Relaxed point defects in SnTi2O6 (C2/c)

Each is one defect in a periodic cell, named by the atoms that it adds and removes. Nearby atoms may have rearranged, and its site needn't be the most stable one. Unless it was free, the lattice is the bulk crystal's, which may come from another functional.

One interstitial H atom (HO60Sn10Ti20, charge +1), loosely relaxed in r2SCAN:
91
Lattice="7.9741 2.7732 -5.0657 7.1232 -8.3196 0.0007 -6.2724 -8.3196 -5.0671" pbc="T T T"
Ti 6.316 -10.216 -9.256
O 4.989 -8.897 -9.198
Sn 8.628 -12.948 -8.856
O 5.111 -11.674 -8.532
Ti 3.804 -7.43 -8.462
O 5.143 -6.12 -8.528
O 9.557 -9.006 -7.852
O 2.434 -6.219 -7.846
O 2.667 -8.925 -7.714
O 2.658 -3.393 -7.723
O 7.04 -10.462 -7.475
O -0.073 -7.694 -7.478
O 7.043 -4.895 -7.464
O 7.259 -13.187 -7.346
O 7.269 -7.635 -7.343
Ti 5.903 -0.804 -6.777
O 4.546 -13.265 -6.673
Ti 5.904 -11.96 -6.741
Ti -1.219 -9.184 -6.729
O 4.571 -7.719 -6.661
Ti 5.916 -6.406 -6.733
O 4.631 -2.214 -6.636
Sn 1.06 -12.018 -6.35
Sn 8.243 -3.682 -6.371
Sn 8.197 -9.245 -6.333
Sn 1.07 -6.471 -6.332
O 4.705 -10.499 -6.006
O -2.414 -7.725 -6.001
O 11.823 -7.729 -6
O 4.687 -4.98 -5.987
Ti 3.363 -14.733 -5.934
Ti 3.366 -9.185 -5.93
Ti 10.474 -6.427 -5.905
Ti 3.35 -3.646 -5.934
H 6 -2.91 -5.41
O 1.999 -10.412 -5.341
O -5.121 -7.633 -5.317
O 9.119 -7.643 -5.312
O 1.995 -4.859 -5.331
O 9.112 -2.097 -5.312
O 2.225 -13.223 -5.191
O 2.214 -7.695 -5.188
O 9.311 -4.917 -5.194
O 2.23 -2.144 -5.195
O 9.342 0.625 -5.184
O -0.516 -14.511 -4.922
O 6.616 -11.713 -4.947
O -0.504 -8.948 -4.939
O 6.619 -6.152 -4.918
O 6.718 -3.376 -4.914
O 6.606 -0.633 -4.947
O -0.289 -11.785 -4.822
O 6.834 -8.988 -4.816
O -0.283 -6.219 -4.813
O 13.961 -6.232 -4.807
Ti 5.493 -10.217 -4.222
Ti -1.632 -7.442 -4.202
Ti 5.483 0.865 -4.192
O 4.131 -8.91 -4.131
O -2.985 -6.127 -4.136
O 11.243 -6.135 -4.131
Ti 5.325 -4.853 -4.121
O 4.139 -3.378 -4.13
Sn 0.638 -10.192 -3.815
Sn 7.765 -7.394 -3.79
Sn 0.645 -4.609 -3.808
Sn 7.791 -1.787 -3.782
O 4.27 -11.67 -3.472
O 4.237 -6.171 -3.451
O 4.278 -0.587 -3.465
Ti 2.939 -13.013 -3.408
Ti 2.883 -7.536 -3.393
Ti 10.048 -4.68 -3.401
Ti 2.935 -1.903 -3.4
O 8.633 -3.468 -2.855
O 1.595 -6.224 -2.819
O 1.576 -0.679 -2.786
O 1.775 -8.961 -2.656
O 8.911 -6.169 -2.653
O 1.802 -3.402 -2.658
O 6.2 -10.445 -2.422
O 6.164 -4.937 -2.395
O 6.402 -7.639 -2.268
O -0.696 -4.846 -2.278
O 6.412 -2.086 -2.295
O 3.69 -7.752 -1.583
Ti 5.042 -6.453 -1.601
O 3.712 -2.188 -1.597
Sn 0.229 -0.919 -1.259
O 3.841 -4.97 -0.925
Ti 2.515 -3.629 -0.87

One interstitial H atom (HO60Sn10Ti20, charge -1), loosely relaxed in r2SCAN:
91
Lattice="7.9741 2.7732 -5.0657 7.1232 -8.3196 0.0007 -6.2724 -8.3196 -5.0671" pbc="T T T"
Ti 6.361 -10.201 -9.275
O 4.995 -8.888 -9.228
Sn 8.599 -12.954 -8.853
O 5.128 -11.663 -8.536
Ti 3.774 -7.465 -8.488
O 5.092 -6.097 -8.522
O 2.44 -11.766 -7.875
O 9.561 -8.996 -7.86
O 2.407 -6.241 -7.826
O 2.656 -8.911 -7.704
O 2.638 -3.419 -7.716
O 7.041 -10.44 -7.474
O -0.124 -7.69 -7.489
O 7.044 -4.902 -7.488
O 7.3 -7.607 -7.376
O 7.245 -13.172 -7.331
O 4.653 -7.783 -6.753
Ti 5.954 -6.386 -6.769
O 4.544 -13.256 -6.664
Ti 5.87 -11.907 -6.718
Ti -1.231 -9.191 -6.747
O 4.552 -2.203 -6.657
Ti 5.909 -0.876 -6.727
Sn 1.111 -11.99 -6.331
Sn 8.201 -9.217 -6.343
Sn 1.013 -6.481 -6.333
Sn 8.215 -3.687 -6.339
O 4.717 -10.471 -5.972
O -2.446 -7.72 -6.026
O 11.822 -7.731 -6.012
Ti 10.492 -6.373 -5.971
O 4.708 -4.973 -5.991
Ti 3.329 -14.729 -5.941
Ti 3.368 -3.667 -5.935
Ti 3.393 -8.977 -5.823
O 2.051 -10.442 -5.323
O -5.141 -7.644 -5.319
O 9.134 -7.631 -5.326
O 2.019 -4.938 -5.302
O 9.136 -2.079 -5.32
O 2.207 -13.255 -5.189
O 9.349 -4.913 -5.196
O 2.198 -2.165 -5.208
O 9.342 0.634 -5.205
O 1.829 -7.904 -5.125
H 3.784 -7.344 -5.028
O -0.508 -14.489 -4.924
O 6.632 -11.741 -4.943
O -0.619 -9.012 -4.943
O 6.619 -6.17 -4.949
O 6.617 -0.637 -4.933
O -0.264 -11.77 -4.811
O 6.826 -8.99 -4.82
O -0.341 -6.216 -4.812
O 13.954 -6.234 -4.808
O 6.858 -3.444 -4.813
Ti 5.47 -10.258 -4.208
Ti -1.683 -7.459 -4.226
Ti 5.505 -4.658 -4.181
Ti 5.449 0.86 -4.219
O -3.018 -6.151 -4.138
O 11.264 -6.121 -4.136
O 4.139 -3.353 -4.147
O 4.071 -9.08 -3.956
Sn 0.696 -10.121 -3.846
Sn 7.771 -7.397 -3.811
Sn 0.642 -4.64 -3.798
Sn 7.798 -1.827 -3.785
O 4.304 -11.749 -3.466
Ti 2.965 -7.428 -3.513
O 4.251 -0.59 -3.494
Ti 2.925 -13.008 -3.391
O 4.304 -6.053 -3.408
Ti 10.079 -4.669 -3.401
Ti 2.916 -1.91 -3.423
O 1.582 -6.211 -2.795
O 1.567 -0.683 -2.793
O 8.918 -6.174 -2.668
O 1.793 -3.403 -2.673
O 1.786 -8.918 -2.646
O 6.204 -10.494 -2.392
O 6.229 -4.893 -2.399
O 6.413 -7.639 -2.289
O -0.71 -4.873 -2.269
O 6.419 -2.074 -2.28
Ti 5.048 -6.412 -1.667
O 3.718 -7.714 -1.606
O 3.701 -2.192 -1.628
Sn 0.204 -0.924 -1.273
O 3.864 -4.946 -0.931
Ti 2.523 -3.642 -0.882

One interstitial H atom (HO60Sn10Ti20, charge +1), loosely relaxed in HSE06:
91
Lattice="7.9741 2.7732 -5.0657 7.1232 -8.3196 0.0007 -6.2724 -8.3196 -5.0671" pbc="T T T"
Ti 6.316 -10.211 -9.256
O 4.992 -8.899 -9.215
Sn 8.627 -12.954 -8.854
O 5.107 -11.674 -8.517
Ti 3.802 -7.429 -8.462
O 5.138 -6.125 -8.509
O 9.555 -9.02 -7.856
O 2.426 -6.232 -7.85
O 2.679 -8.934 -7.718
O 2.674 -3.402 -7.73
O 7.025 -10.453 -7.469
O -0.09 -7.684 -7.471
O 7.028 -4.886 -7.457
O 7.264 -13.173 -7.344
O 7.274 -7.622 -7.34
Ti 5.905 -0.806 -6.777
O 4.547 -13.266 -6.689
Ti 5.901 -11.965 -6.741
Ti -1.222 -9.191 -6.729
O 4.574 -7.718 -6.677
Ti 5.916 -6.411 -6.729
O 4.636 -2.208 -6.651
Sn 1.062 -12.013 -6.351
Sn 8.249 -3.682 -6.377
Sn 8.198 -9.236 -6.338
Sn 1.069 -6.462 -6.334
O 4.701 -10.497 -5.989
O -2.419 -7.726 -5.984
O 11.821 -7.728 -5.985
O 4.683 -4.978 -5.97
Ti 3.363 -14.738 -5.935
Ti 3.365 -9.19 -5.93
Ti 10.476 -6.431 -5.909
Ti 3.351 -3.647 -5.935
H 6.009 -2.921 -5.404
O 1.99 -10.4 -5.34
O -5.128 -7.622 -5.318
O 9.111 -7.629 -5.315
O 1.989 -4.846 -5.335
O 9.101 -2.088 -5.316
O 2.239 -13.214 -5.197
O 2.226 -7.686 -5.196
O 9.325 -4.906 -5.2
O 2.245 -2.131 -5.202
O 9.356 0.633 -5.191
O -0.529 -14.521 -4.916
O 6.601 -11.72 -4.943
O -0.519 -8.959 -4.934
O 6.601 -6.161 -4.908
O 6.723 -3.386 -4.912
O 6.594 -0.644 -4.937
O -0.28 -11.796 -4.821
O 6.845 -9 -4.814
O -0.277 -6.232 -4.811
O 13.967 -6.244 -4.804
Ti 5.494 -10.21 -4.221
Ti -1.634 -7.44 -4.201
O -2.982 -6.13 -4.153
O 11.246 -6.135 -4.151
Ti 5.483 0.868 -4.192
O 4.133 -8.909 -4.148
Ti 5.315 -4.858 -4.113
O 4.14 -3.382 -4.146
Sn 0.638 -10.199 -3.81
Sn 7.765 -7.398 -3.788
Sn 0.645 -4.611 -3.813
Sn 7.796 -1.786 -3.776
O 4.269 -11.673 -3.456
Ti 2.941 -13.01 -3.412
Ti 2.882 -7.53 -3.396
O 4.235 -6.171 -3.432
Ti 10.05 -4.673 -3.402
Ti 2.936 -1.899 -3.401
O 4.275 -0.589 -3.45
O 8.626 -3.475 -2.859
O 1.587 -6.233 -2.826
O 1.569 -0.691 -2.789
O 1.791 -8.966 -2.667
O 8.927 -6.178 -2.659
O 1.815 -3.41 -2.665
O 6.187 -10.435 -2.416
O 6.153 -4.927 -2.389
O 6.409 -7.626 -2.263
O -0.688 -4.838 -2.276
O 6.419 -2.075 -2.293
O 3.696 -7.747 -1.6
Ti 5.044 -6.454 -1.599
O 3.714 -2.188 -1.613
Sn 0.228 -0.914 -1.259
O 3.837 -4.968 -0.907
Ti 2.514 -3.634 -0.872

One interstitial H atom (HO60Sn10Ti20, atomic moments summing to 0.9 μB), loosely relaxed in HSE06:
91
Lattice="7.9741 2.7732 -5.0657 7.1232 -8.3196 0.0007 -6.2724 -8.3196 -5.0671" pbc="T T T"
Ti 6.318 -10.214 -9.262
O 4.995 -8.904 -9.211
Sn 8.613 -12.955 -8.858
O 5.107 -11.678 -8.527
Ti 3.801 -7.433 -8.453
O 5.134 -6.128 -8.507
O 2.417 -6.246 -7.854
O 9.558 -9.006 -7.83
O 2.682 -8.941 -7.718
O 2.642 -3.435 -7.727
O 7.032 -10.455 -7.481
O -0.094 -7.681 -7.469
O 7.026 -4.893 -7.457
O 7.251 -13.179 -7.344
O 7.276 -7.622 -7.343
Ti 5.863 -0.789 -6.839
O 4.543 -13.255 -6.689
Ti 5.897 -11.952 -6.74
Ti -1.228 -9.184 -6.718
O 4.574 -7.716 -6.673
Ti 5.917 -6.405 -6.729
O 4.618 -2.288 -6.609
Sn 8.232 -3.668 -6.386
Sn 1.078 -12.026 -6.342
Sn 8.192 -9.239 -6.33
Sn 1.067 -6.461 -6.33
O 4.715 -10.474 -6.026
O -2.42 -7.722 -5.978
O 11.812 -7.727 -6.001
O 4.675 -4.997 -5.963
Ti 3.35 -3.64 -5.956
Ti 3.339 -14.7 -5.917
Ti 3.382 -9.199 -5.931
Ti 10.481 -6.425 -5.898
H 6.004 -2.885 -5.426
O 2 -10.408 -5.338
O -5.129 -7.633 -5.316
O 9.115 -7.621 -5.317
O 1.98 -4.86 -5.326
O 9.093 -2.081 -5.317
O 2.225 -13.245 -5.2
O 2.223 -7.686 -5.194
O 9.32 -4.891 -5.207
O 2.241 -2.139 -5.197
O 9.367 0.634 -5.184
O 6.619 -11.708 -4.958
O -0.538 -14.522 -4.926
O -0.518 -8.969 -4.932
O 6.61 -6.154 -4.909
O 6.705 -3.366 -4.924
O 6.608 -0.607 -4.908
O -0.275 -11.8 -4.815
O 6.849 -8.989 -4.823
O -0.282 -6.238 -4.813
O 13.966 -6.234 -4.81
Ti 5.485 -10.228 -4.184
Ti -1.645 -7.44 -4.211
O 11.242 -6.135 -4.159
Ti 5.509 0.833 -4.202
O 4.136 -8.907 -4.149
O -2.979 -6.135 -4.141
Ti 5.311 -4.848 -4.12
O 4.126 -3.398 -4.124
Sn 0.648 -10.202 -3.81
Sn 7.767 -7.404 -3.793
Sn 0.642 -4.612 -3.814
Sn 7.78 -1.781 -3.775
O 4.295 -11.654 -3.577
Ti 2.879 -7.529 -3.404
O 4.24 -6.174 -3.438
Ti 10.055 -4.682 -3.411
Ti 2.94 -1.907 -3.401
O 4.276 -0.596 -3.449
Ti 2.985 -13.002 -3.318
O 8.622 -3.476 -2.87
O 1.59 -6.235 -2.823
O 1.584 -0.686 -2.792
O 1.792 -8.96 -2.67
O 8.926 -6.177 -2.662
O 1.815 -3.412 -2.658
O 6.231 -10.412 -2.424
O 6.149 -4.921 -2.392
O 6.416 -7.619 -2.263
O -0.692 -4.852 -2.305
O 6.419 -2.078 -2.276
O 3.699 -7.746 -1.603
Ti 5.044 -6.456 -1.612
O 3.713 -2.186 -1.605
Sn 0.245 -0.914 -1.256
O 3.833 -4.965 -0.913
Ti 2.51 -3.634 -0.87

One interstitial H atom (HO60Sn10Ti20, charge -1), loosely relaxed in HSE06:
91
Lattice="7.9741 2.7732 -5.0657 7.1232 -8.3196 0.0007 -6.2724 -8.3196 -5.0671" pbc="T T T"
Ti 6.358 -10.198 -9.275
O 4.998 -8.888 -9.242
Sn 8.6 -12.953 -8.854
O 5.121 -11.667 -8.52
Ti 3.771 -7.46 -8.487
O 5.092 -6.099 -8.506
O 9.55 -9.01 -7.862
O 2.4 -6.249 -7.833
O 2.671 -8.92 -7.717
O 2.654 -3.427 -7.722
O 7.025 -10.433 -7.469
O -0.142 -7.681 -7.484
O 7.031 -4.897 -7.479
O 7.298 -7.597 -7.37
O 7.251 -13.162 -7.332
O 4.64 -7.773 -6.756
Ti 5.95 -6.385 -6.767
O 4.549 -13.258 -6.679
Ti 5.866 -11.914 -6.718
Ti -1.229 -9.196 -6.747
O 4.556 -2.202 -6.671
Ti 5.91 -0.886 -6.726
Sn 1.109 -11.986 -6.329
Sn 8.196 -9.218 -6.34
Sn 1.008 -6.475 -6.34
Sn 8.217 -3.686 -6.341
O 4.719 -10.474 -5.961
O -2.448 -7.722 -6.005
O 11.819 -7.733 -5.996
Ti 10.493 -6.382 -5.976
O 4.703 -4.969 -5.975
Ti 3.33 -14.735 -5.938
Ti 3.369 -3.669 -5.932
Ti 3.397 -8.977 -5.827
O 2.034 -10.429 -5.324
O -5.148 -7.633 -5.323
O 9.12 -7.622 -5.33
O 2.011 -4.923 -5.311
O 9.13 -2.069 -5.325
O 2.226 -13.244 -5.194
O 1.861 -7.886 -5.152
O 9.365 -4.905 -5.205
O 2.213 -2.154 -5.209
O 9.357 0.645 -5.21
H 3.824 -7.347 -4.996
O -0.524 -14.496 -4.92
O 6.62 -11.752 -4.939
O -0.617 -9.007 -4.942
O 6.602 -6.177 -4.942
O 6.603 -0.645 -4.928
O -0.265 -11.78 -4.808
O 6.832 -9 -4.817
O -0.334 -6.227 -4.81
O 13.96 -6.242 -4.806
O 6.866 -3.454 -4.811
Ti 5.469 -10.257 -4.212
Ti -1.682 -7.451 -4.223
O -3.014 -6.15 -4.151
O 11.266 -6.123 -4.153
Ti 5.505 -4.652 -4.178
O 4.143 -3.352 -4.162
Ti 5.447 0.867 -4.22
O 4.074 -9.084 -3.98
Sn 0.687 -10.13 -3.844
Sn 7.769 -7.4 -3.81
Sn 0.646 -4.643 -3.799
Sn 7.799 -1.829 -3.788
Ti 2.969 -7.433 -3.51
O 4.248 -0.589 -3.478
Ti 2.927 -13.001 -3.388
O 4.301 -11.748 -3.45
O 4.301 -6.053 -3.394
Ti 10.078 -4.668 -3.4
Ti 2.918 -1.902 -3.42
O 1.571 -6.22 -2.803
O 8.705 -3.457 -2.812
O 1.56 -0.693 -2.796
O 1.794 -8.938 -2.652
O 8.932 -6.186 -2.67
O 1.808 -3.41 -2.678
O 6.189 -10.487 -2.387
O 6.217 -4.883 -2.394
O 6.419 -7.63 -2.287
O -0.702 -4.863 -2.266
O 6.425 -2.063 -2.28
Ti 5.04 -6.42 -1.671
O 3.725 -7.72 -1.62
O 3.707 -2.19 -1.64
Sn 0.202 -0.921 -1.274
O 3.858 -4.947 -0.915
Ti 2.523 -3.645 -0.88
